Relaxed surfaces of RbTiZr2Hf4N8 (R-3m)

Miller indices refer to the conventional cell with roughly a = 3.2 Å, c = 67.1 Å. A slab's termination, or an adsorbate's site, needn't be the most stable one. Unless it was free, the lattice is the bulk crystal's, which may come from another functional.

A (0001) slab (8 Hf, 16 N, 2 Rb, 2 Ti and 4 Zr atoms), relaxed in r2SCAN:
32
Lattice="3.2162 0 0 0 5.5706 0 0 0 38.1881" pbc="T T F"
Rb 0 0.076 8.035
N 1.608 4.665 10.244
N 0 1.833 10.291
Hf 0 3.703 11.148
Hf 1.608 0.935 11.227
N 1.608 2.795 12.673
N 0 5.561 12.69
Hf 0 1.859 13.99
Hf 1.608 4.638 13.979
N 1.608 0.927 15.221
N 0 3.715 15.222
Zr 0 0 16.605
Zr 1.608 2.784 16.607
N 0 1.856 17.923
N 1.608 4.642 17.922
Ti 1.608 0.928 19.094
Ti 0 3.714 19.094
N 0 0.001 20.265
N 1.608 2.785 20.266
Zr 0 1.856 21.583
Zr 1.608 4.643 21.581
N 1.608 0.93 22.967
N 0 3.713 22.966
Hf 1.608 2.789 24.209
Hf 0 5.568 24.198
N 0 1.866 25.498
N 1.608 4.632 25.515
Hf 1.608 0.921 26.961
Hf 0 3.725 27.04
N 0 0.024 27.897
N 1.608 2.762 27.944
Rb 0 1.781 30.153

A (1 0 -1 10) slab (16 Hf, 32 N, 4 Rb, 4 Ti and 8 Zr atoms), relaxed in r2SCAN:
64
Lattice="3.2162 0 0 0 24.1445 0 0 0 26.585" pbc="T T F"
N 0 3.821 8.104
Hf 1.608 5.048 8.341
N 0 6.72 8.631
Rb 1.608 12.173 8.643
Zr 0 21.337 8.992
Hf 1.608 8.23 9.06
N 1.608 22.774 9.183
N 0 9.579 9.324
N 0 14.589 9.411
Ti 0 24.108 9.81
N 1.608 1.402 9.936
Hf 1.608 15.716 9.901
Zr 0 2.896 9.994
N 0 17.531 10.323
N 1.608 4.617 10.414
Hf 1.608 18.935 10.593
Hf 0 6.162 10.844
N 0 20.508 11.04
N 1.608 7.782 11.128
Hf 0 9.51 11.437
Zr 1.608 22.137 11.425
N 0 23.782 11.749
Rb 0 13.118 11.865
N 1.608 10.706 11.973
N 1.608 15.579 11.986
Ti 1.608 1.113 12.133
N 0 2.531 12.318
Hf 0 16.804 12.502
Zr 1.608 4.086 12.68
N 1.608 18.539 12.824
N 0 5.752 12.957
Hf 0 20.095 13.186
Hf 1.608 7.263 13.399
N 1.608 21.605 13.628
N 0 8.818 13.76
Zr 0 23.272 13.905
Hf 1.608 10.553 14.083
N 1.608 0.682 14.267
Ti 0 2.1 14.452
N 0 11.778 14.599
N 0 16.651 14.612
Rb 1.608 14.239 14.72
N 1.608 3.576 14.836
Hf 1.608 17.848 15.148
Zr 0 5.22 15.16
N 1.608 6.849 15.545
N 0 19.575 15.457
Hf 1.608 21.196 15.74
Hf 0 8.422 15.992
N 0 22.74 16.171
N 1.608 9.827 16.261
Zr 1.608 0.318 16.591
N 0 1.811 16.649
Hf 0 11.642 16.684
Ti 1.608 3.25 16.775
N 1.608 12.769 17.174
N 1.608 17.779 17.261
N 0 4.584 17.402
Hf 0 19.128 17.525
Zr 1.608 6.02 17.593
Rb 0 15.184 17.942
N 1.608 20.638 17.954
Hf 0 22.31 18.244
N 1.608 23.537 18.481

A (1 0 -1 10) slab (16 Hf, 32 N, 4 Rb, 4 Ti and 8 Zr atoms), relaxed in r2SCAN:
64
Lattice="3.2162 0 0 0 24.1445 0 0 0 25.8247" pbc="T T F"
Hf 0 21.822 8.021
N 0 12.406 8.246
N 1.608 23.302 8.212
Rb 0 4.648 8.273
Zr 1.608 13.699 8.509
Hf 0 0.71 8.73
N 0 15.31 8.839
N 1.608 2.057 8.958
N 1.608 7.072 9.036
Ti 1.608 16.653 9.401
Hf 0 8.2 9.516
N 0 18.09 9.541
Zr 1.608 19.586 9.742
N 1.608 10.024 9.929
Hf 0 11.441 10.03
N 0 21.257 10.074
Hf 1.608 22.77 10.447
N 1.608 13.057 10.617
N 0 0.284 10.805
Zr 0 14.733 11.032
Hf 1.608 2.021 11.076
N 1.608 16.288 11.367
Rb 1.608 5.619 11.498
N 0 3.209 11.604
N 0 8.092 11.599
Ti 0 17.707 11.699
N 1.608 19.169 11.963
Hf 1.608 9.325 12.1
Zr 0 20.774 12.287
N 0 11.051 12.45
N 1.608 22.431 12.638
Hf 1.608 12.581 12.817
Hf 0 23.926 13.008
N 0 14.077 13.187
N 1.608 1.313 13.375
Zr 1.608 15.734 13.538
Hf 0 3.038 13.725
N 0 17.338 13.862
Ti 1.608 18.801 14.126
N 1.608 4.271 14.225
N 1.608 9.154 14.221
Rb 0 6.744 14.326
N 0 20.22 14.458
Hf 0 10.342 14.748
Zr 1.608 21.774 14.793
N 1.608 12.079 15.02
N 0 23.451 15.208
Hf 0 13.738 15.377
Hf 1.608 0.922 15.794
N 1.608 15.251 15.751
N 0 2.339 15.896
Zr 0 16.922 16.083
Hf 1.608 4.163 16.309
N 1.608 18.418 16.284
Ti 0 19.855 16.424
N 0 5.291 16.789
N 0 10.306 16.867
N 1.608 21.198 16.986
Hf 1.608 11.654 17.095
Zr 0 22.809 17.316
Rb 1.608 7.715 17.552
N 0 13.206 17.613
N 1.608 24.102 17.578
Hf 1.608 14.686 17.804

A (10-17) slab (16 Hf, 32 N, 4 Rb, 4 Ti and 8 Zr atoms), relaxed in r2SCAN with the first 25 atoms held:
64
Lattice="3.2162 0 0 -1.6081 23.2163 0 0 0 26.3465" pbc="T T F"
Hf 1.608 3.601 11.423
N 0 20.27 11.398
Hf 0 13.326 11.489
N 0 5.132 11.944
N 1.608 14.966 11.978
Ti 1.608 21.657 11.961
Hf 1.608 6.771 12.433
Hf 0 16.497 12.498
N 0 23.044 12.523
Zr 0 1.347 13.048
N 0 7.977 13.049
N 1.608 17.948 13.043
Rb 1.608 10.439 13.298
N 0 12.9 13.547
Zr 0 19.531 13.548
N 1.608 2.93 13.553
Hf 0 4.38 14.097
N 1.608 21.049 14.072
Hf 1.608 14.106 14.163
N 1.608 5.912 14.618
Ti 0 22.437 14.635
N 0 15.745 14.652
Hf 0 7.551 15.107
N 0 0.608 15.197
Hf 1.608 17.277 15.172
Rb 1.608 10.364 6.078
N 0 11.673 7.953
N 1.608 1.595 8.426
Zr 0 18.181 8.409
Hf 0 2.782 8.81
Hf 1.608 12.629 8.76
N 1.608 19.586 8.756
N 1.608 4.371 9.329
N 0 14.31 9.372
Ti 0 20.846 9.523
Hf 1.608 15.659 9.792
Hf 0 5.845 9.89
N 1.608 22.249 9.898
Rb 0 9.545 10.088
Zr 1.608 0.493 10.21
N 1.608 7.099 10.343
N 0 17.155 10.392
N 0 2.115 10.834
N 1.608 12.159 10.781
Zr 1.608 18.721 10.922
Zr 1.608 2.138 15.661
N 1.608 8.692 15.759
N 0 18.765 15.762
N 0 3.69 16.194
N 1.608 13.802 16.254
Zr 1.608 20.385 16.384
Rb 0 11.33 16.679
Hf 0 15.055 16.682
N 0 21.844 16.692
Hf 1.608 5.252 16.807
Ti 0 0.036 17.076
N 0 6.512 17.218
N 1.608 16.512 17.285
N 1.608 1.295 17.831
Hf 0 18.104 17.787
Hf 1.608 8.311 17.856
Zr 0 2.705 18.172
N 1.608 19.293 18.167
N 0 9.27 18.444

A (10-14) slab (16 Hf, 32 N, 4 Rb, 4 Ti and 8 Zr atoms), relaxed in r2SCAN with the first 28 atoms held:
64
Lattice="3.2162 0 0 0 22.5954 0 0 0 28.5594" pbc="T T F"
N 1.608 16.407 12.131
N 0 21.742 12.183
N 1.608 4.269 12.271
N 0 9.34 12.367
Hf 0 17.866 12.829
Ti 1.608 0.458 12.906
Rb 1.608 11.755 12.906
Hf 0 5.645 12.983
N 0 14.171 13.445
N 1.608 19.242 13.541
N 0 1.769 13.629
N 1.608 7.104 13.681
Hf 1.608 15.295 14.199
Zr 0 20.754 14.23
Zr 1.608 3.215 14.329
Hf 0 8.674 14.361
N 0 16.865 14.878
N 1.608 22.2 14.931
N 0 4.727 15.018
N 1.608 9.798 15.115
Hf 1.608 18.324 15.577
Ti 0 0.916 15.653
Hf 1.608 6.103 15.73
Rb 0 12.213 15.653
N 1.608 14.628 16.192
N 0 19.7 16.288
N 1.608 2.227 16.376
N 0 7.562 16.428
N 0 13.486 7.908
Hf 1.608 14.39 8.601
Zr 0 20.003 8.981
Rb 0 11.24 9.217
N 0 16.046 9.507
N 1.608 21.364 9.485
N 0 4.044 9.799
Hf 1.608 17.288 10.072
Hf 1.608 5.173 10.319
Ti 0 22.538 10.388
N 1.608 13.667 10.623
N 0 18.773 10.823
N 1.608 1.301 10.929
N 0 6.704 11.018
Zr 0 2.712 11.423
Hf 0 14.718 11.394
Zr 1.608 20.267 11.535
Hf 1.608 8.097 11.746
Hf 0 15.871 16.814
Zr 0 3.702 17.024
Zr 1.608 21.256 17.137
Hf 1.608 9.251 17.165
N 1.608 17.265 17.541
N 0 0.073 17.63
N 1.608 5.196 17.737
N 0 10.302 17.936
Ti 1.608 1.43 18.171
Hf 0 18.796 18.24
Hf 0 6.68 18.488
N 1.608 19.924 18.761
N 0 2.604 19.075
N 1.608 7.923 19.053
Rb 1.608 12.729 19.343
Zr 1.608 3.965 19.578
Hf 0 9.578 19.958
N 1.608 10.482 20.652
